Relaxed structures from a DFT study of a recoiling C atom in C (Fd-3m); bonded to 4 C, 184-atom cell at 0 K, 47° from pointing at a bonded neighbour, on a line that passes 0.7 Å from the C atom 3.5 Å ahead

They can include metastable forms, forms that only their symmetry keeps from distorting, and reference structures, such as a clean host or a free molecule. Many lattices were held, and may come from another functional. Learned potentials proposed many of the starting structures, and made any amorphous part.

A supercell after a recoil (184 C atoms), relaxed in r2SCAN:
184
Lattice="8.894 -3.5576 -5.3364 1.7788 1.7788 10.6728 0 -10.6728 -3.5576" pbc="T T T"
C 7.916 -13.343 -8.017
C 8.805 -12.459 -7.147
C 7.91 -11.588 -6.291
C 7.905 -7.976 -6.278
C 8.795 -10.733 -5.454
C 7.024 -12.441 -5.354
C 7.022 -8.884 -5.397
C 8.79 -7.051 -5.422
C 5.249 -10.65 -5.344
C 7.937 -9.843 -4.639
C 2.579 -11.538 -4.455
C 6.147 -11.538 -4.454
C 4.362 -9.764 -4.449
C 6.162 -8.005 -4.444
C 7.924 -6.22 -4.449
C 9.042 -9.024 -4.174
C 8.774 -12.446 -3.557
C 3.472 -10.65 -3.559
C 7.063 -10.638 -3.568
C 1.696 -8.882 -3.56
C 5.258 -8.876 -3.557
C 3.48 -7.1 -3.564
C 5.257 -5.322 -3.564
C 8.807 -5.328 -3.561
C 7.026 -3.547 -3.562
C 7.051 -7.115 -3.539
C 8.796 -8.864 -2.915
C 4.358 -11.542 -2.672
C 2.58 -9.76 -2.663
C 6.151 -9.749 -2.665
C 0.808 -7.996 -2.683
C 4.364 -7.981 -2.665
C 2.594 -6.207 -2.688
C 6.145 -6.211 -2.665
C 4.37 -4.43 -2.688
C 7.916 -4.432 -2.671
C 6.131 -2.654 -2.676
C 7.905 -11.556 -2.642
C 7.869 -7.92 -2.483
C 9.616 -9.877 -2.383
C 1.69 -10.654 -1.778
C 5.248 -10.653 -1.78
C 3.473 -8.864 -1.771
C 1.705 -7.095 -1.807
C 5.254 -7.096 -1.776
C 3.492 -5.313 -1.814
C 7.028 -5.311 -1.772
C 1.697 -3.505 -1.834
C 5.247 -3.538 -1.788
C 8.803 -3.538 -1.782
C 3.468 -1.753 -1.789
C 6.979 -8.869 -1.693
C 8.799 -7.039 -1.692
C 8.749 -10.739 -1.615
C 0.822 -6.213 -0.963
C 2.621 -4.414 -0.97
C 6.12 -11.548 -0.881
C 0.8 -9.76 -0.892
C 4.352 -9.757 -0.886
C 2.571 -7.939 -0.858
C 4.359 -6.195 -0.887
C 6.133 -4.424 -0.893
C 9.69 -4.423 -0.893
C 7.9 -2.656 -0.893
C 0.801 -2.618 -0.94
C 4.36 -2.645 -0.898
C 9.674 -11.593 -0.82
C 7.869 -9.788 -0.809
C 6.103 -7.98 -0.846
C 9.697 -7.974 -0.839
C 7.912 -6.168 -0.845
C 1.658 -5.195 -0.246
C 6.992 -10.665 0.043
C 3.459 -10.648 -0.002
C 1.682 -8.85 0.014
C 5.231 -8.872 0.019
C 8.793 -8.879 0.034
C 3.54 -7.091 -0.023
C 7.016 -7.086 0.022
C 5.252 -5.313 -0.007
C 8.8 -5.293 0.019
C 3.472 -3.54 -0.02
C 7.017 -3.537 -0.003
C 1.689 -1.756 -0.014
C 5.25 -1.754 -0.006
C 0.878 -4.38 0.629
C 7.901 -11.559 0.909
C 6.11 -9.767 0.909
C 9.69 -9.774 0.903
C 2.567 -9.744 0.885
C 0.745 -7.983 0.892
C 4.336 -7.953 0.893
C 7.902 -7.983 0.901
C 6.13 -6.199 0.895
C 9.69 -6.196 0.893
C 4.347 -4.447 0.876
C 7.909 -4.413 0.896
C 2.577 -2.658 0.874
C 6.127 -2.651 0.887
C 9.681 -2.642 0.883
C 0.802 -0.878 0.888
C 1.675 -3.576 1.735
C 8.798 -10.666 1.784
C 5.224 -10.646 1.783
C 7.012 -8.878 1.783
C 3.434 -8.832 1.77
C 5.246 -7.093 1.781
C 8.796 -7.092 1.773
C 3.536 -5.318 1.783
C 7.02 -5.311 1.777
C 5.243 -3.539 1.774
C 8.796 -3.529 1.778
C 3.463 -1.764 1.771
C 7.008 -1.765 1.786
C 1.454 -7.052 1.851
C 9.684 -7.989 2.644
C 2.535 -7.914 2.633
C 2.539 -4.509 2.615
C 7.903 -9.771 2.66
C 4.335 -9.741 2.661
C 6.127 -7.984 2.664
C 4.353 -6.207 2.655
C 7.906 -6.202 2.657
C 6.131 -4.428 2.667
C 9.689 -4.418 2.653
C 0.788 -2.667 2.664
C 4.342 -2.662 2.66
C 7.907 -2.655 2.677
C 2.575 -0.872 2.664
C 8.796 -8.888 3.529
C 3.453 -7.082 3.549
C 7.018 -7.097 3.544
C 10.572 -7.096 3.509
C 8.795 -5.31 3.533
C 3.455 -3.563 3.541
C 1.686 -1.768 3.549
C 7.019 -10.655 3.553
C 1.666 -8.856 3.55
C 5.238 -8.868 3.553
C 1.698 -5.347 3.635
C 5.254 -5.318 3.561
C 7.019 -3.542 3.559
C 5.232 -1.765 3.557
C 8.796 -1.793 3.597
C 6.133 -9.761 4.442
C 4.35 -7.981 4.437
C 7.904 -7.99 4.417
C 6.141 -6.211 4.446
C 4.353 -4.439 4.439
C 7.915 -4.434 4.444
C 2.568 -2.662 4.437
C 6.128 -2.654 4.445
C 4.344 -0.869 4.443
C 2.594 -6.216 4.484
C 9.69 -2.67 4.458
C 3.466 -8.871 5.327
C 5.249 -7.097 5.332
C 3.478 -5.324 5.349
C 7.04 -5.325 5.337
C 8.804 -3.553 5.342
C 5.247 -3.544 5.329
C 3.462 -1.763 5.324
C 7.017 -1.766 5.343
C 10.583 -1.777 5.335
C 1.684 0.03 5.328
C 1.689 -7.114 5.364
C 1.691 -3.535 5.354
C 2.582 -7.996 6.232
C 4.369 -6.211 6.228
C 2.585 -4.429 6.229
C 6.146 -4.435 6.22
C 4.357 -2.65 6.213
C 7.915 -2.659 6.224
C 2.572 -0.863 6.21
C 6.125 -0.869 6.223
C 1.691 -5.323 7.111
C 3.475 -3.537 7.103
C 5.247 -1.756 7.101
C 1.686 -1.749 7.101
C 3.46 0.038 7.094
C 2.581 -2.639 7.975
C 4.357 -0.85 7.974
C 2.572 0.925 7.983
C 1.683 0.038 8.867
